Relaxed crystal structures

HfTi3C4 (Pm-3m), relaxed in r2SCAN+rVV10:
{"group": "Pm-3m", "cell": {"a": 4.411}, "sites": [["Hf", "1a", 0, 0, 0], ["Ti", "3c", 0, 0.5, 0.5], ["C", "1b", 0.5, 0.5, 0.5], ["C", "3d", 0.5, 0, 0]]}

LaTh3C4 (Pm-3m), relaxed in r2SCAN+rVV10:
{"group": "Pm-3m", "cell": {"a": 5.346}, "sites": [["La", "1a", 0, 0, 0], ["Th", "3c", 0, 0.5, 0.5], ["C", "1b", 0.5, 0.5, 0.5], ["C", "3d", 0.5, 0, 0]]}

Th3PaC4 (P4/mmm), relaxed in r2SCAN+rVV10:
{"group": "P4/mmm", "cell": {"a": 3.735, "c": 10.61}, "sites": [["Pa", "1a", 0, 0, 0], ["Th", "2h", 0.5, 0.5, 0.2459], ["Th", "1b", 0, 0, 0.5], ["C", "1c", 0.5, 0.5, 0], ["C", "2g", 0, 0, 0.2275], ["C", "1d", 0.5, 0.5, 0.5]]}

Th3ReC4 (Pmmm), relaxed in r2SCAN+rVV10:
{"group": "Pmmm", "cell": {"a": 3.646, "b": 3.973, "c": 9.314}, "sites": [["Re", "1a", 0, 0, 0], ["Th", "2t", 0.5, 0.5, 0.2092], ["Th", "1c", 0, 0, 0.5], ["C", "1e", 0, 0.5, 0], ["C", "2q", 0, 0, 0.2258], ["C", "1h", 0.5, 0.5, 0.5]]}

Th3C4As (I-42m), relaxed in r2SCAN+rVV10:
{"group": "I-42m", "cell": {"a": 4.343, "c": 16.239}, "sites": [["As", "2a", 0, 0, 0], ["Th", "2b", 0, 0, 0.5], ["Th", "4e", 0, 0, 0.1783], ["C", "8i", 0.3921, 0.3921, 0.1627]]}

Th3C4As (I222), relaxed in r2SCAN+rVV10:
{"group": "I222", "cell": {"a": 4.277, "b": 4.41, "c": 16.232}, "sites": [["Th", "2a", 0, 0, 0], ["Th", "4i", 0, 0, 0.3215], ["C", "8k", 0.1017, 0.1136, 0.8373], ["As", "2c", 0, 0, 0.5]]}

Th3C4Sb (I-42m), relaxed in r2SCAN+rVV10:
{"group": "I-42m", "cell": {"a": 4.411, "c": 16.624}, "sites": [["Sb", "2a", 0, 0, 0], ["Th", "2b", 0, 0, 0.5], ["Th", "4e", 0, 0, 0.1827], ["C", "8i", 0.3932, 0.3932, 0.1633]]}

CeTh3C4 (P4/mmm), relaxed in r2SCAN+rVV10:
{"group": "P4/mmm", "cell": {"a": 3.754, "c": 10.602}, "sites": [["Ce", "1a", 0, 0, 0], ["Th", "2h", 0.5, 0.5, 0.2461], ["Th", "1b", 0, 0, 0.5], ["C", "1c", 0.5, 0.5, 0], ["C", "2g", 0, 0, 0.2464], ["C", "1d", 0.5, 0.5, 0.5]]}

Th3UC4 (P4/mmm), relaxed in r2SCAN+rVV10:
{"group": "P4/mmm", "cell": {"a": 3.731, "c": 10.514}, "sites": [["U", "1a", 0, 0, 0], ["Th", "2h", 0.5, 0.5, 0.2438], ["Th", "1b", 0, 0, 0.5], ["C", "1c", 0.5, 0.5, 0], ["C", "2g", 0, 0, 0.2231], ["C", "1d", 0.5, 0.5, 0.5]]}

LaTh3C4 (Cm), relaxed in r2SCAN+rVV10:
{"group": "Cm", "cell": {"a": 6.779, "b": 3.791, "c": 12.992, "beta": 95.23}, "sites": [["La", "2a", 0, 0, 0], ["Th", "2a", 0.8106, 0, 0.261], ["Th", "2a", 0.531, 0, 0.4932], ["Th", "2a", 0.2415, 0, 0.7198], ["C", "2a", 0.3231, 0, 0.0954], ["C", "2a", 0.4891, 0, 0.1581], ["C", "2a", 0.1886, 0, 0.3834], ["C", "2a", 0.8898, 0, 0.6276]]}

LuTh3C4 (Cm), relaxed in r2SCAN:
{"group": "Cm", "cell": {"a": 6.751, "b": 3.708, "c": 12.52, "beta": 96.39}, "sites": [["Lu", "2a", 0, 0, 0], ["Th", "2a", 0.8047, 0, 0.2504], ["Th", "2a", 0.5375, 0, 0.4947], ["Th", "2a", 0.2622, 0, 0.7369], ["C", "2a", 0.315, 0, 0.0736], ["C", "2a", 0.4858, 0, 0.1386], ["C", "2a", 0.1957, 0, 0.3806], ["C", "2a", 0.9058, 0, 0.6352]]}

Th3PaC4 (Cm), relaxed in r2SCAN:
{"group": "Cm", "cell": {"a": 6.684, "b": 3.716, "c": 12.718, "beta": 95.94}, "sites": [["Th", "2a", 0, 0, 0], ["Th", "2a", 0.8148, 0, 0.2629], ["Pa", "2a", 0.5455, 0, 0.4996], ["Th", "2a", 0.2602, 0, 0.7232], ["C", "2a", 0.3223, 0, 0.0925], ["C", "2a", 0.4919, 0, 0.1598], ["C", "2a", 0.1974, 0, 0.3963], ["C", "2a", 0.9003, 0, 0.6054]]}

LaPa3C4 (P4/mmm), relaxed in r2SCAN+rVV10:
{"group": "P4/mmm", "cell": {"a": 3.647, "c": 10.302}, "sites": [["La", "1a", 0, 0, 0], ["Pa", "2h", 0.5, 0.5, 0.2528], ["Pa", "1b", 0, 0, 0.5], ["C", "1c", 0.5, 0.5, 0], ["C", "2g", 0, 0, 0.2646], ["C", "1d", 0.5, 0.5, 0.5]]}

ThPa3C4 (P4/mmm), relaxed in r2SCAN+rVV10:
{"group": "P4/mmm", "cell": {"a": 3.638, "c": 10.268}, "sites": [["Th", "1a", 0, 0, 0], ["Pa", "2h", 0.5, 0.5, 0.2541], ["Pa", "1b", 0, 0, 0.5], ["C", "1c", 0.5, 0.5, 0], ["C", "2g", 0, 0, 0.2595], ["C", "1d", 0.5, 0.5, 0.5]]}

CePa3C4 (P4/mmm), relaxed in r2SCAN+rVV10:
{"group": "P4/mmm", "cell": {"a": 3.605, "c": 10.189}, "sites": [["Ce", "1a", 0, 0, 0], ["Pa", "2h", 0.5, 0.5, 0.2494], ["Pa", "1b", 0, 0, 0.5], ["C", "1c", 0.5, 0.5, 0], ["C", "2g", 0, 0, 0.2572], ["C", "1d", 0.5, 0.5, 0.5]]}

Th3PaC4 (R-3m), relaxed in r2SCAN+rVV10:
{"group": "R-3m", "cell": {"a": 3.737, "c": 36.653}, "sites": [["Pa", "3a", 0, 0, 0], ["Th", "3b", 0, 0, 0.5], ["Th", "6c", 0, 0, 0.2502], ["C", "6c", 0, 0, 0.3684], ["C", "6c", 0, 0, 0.1226]]}

Th3PaC4 (C2/m), relaxed in r2SCAN+rVV10:
{"group": "C2/m", "cell": {"a": 12.386, "b": 3.732, "c": 6.479, "beta": 100.07}, "sites": [["Pa", "2a", 0, 0, 0], ["Th", "2d", 0, 0.5, 0.5], ["Th", "4i", 0.251, 0, 0.7513], ["C", "4i", 0.1212, 0, 0.3533], ["C", "4i", 0.6155, 0, 0.8899]]}
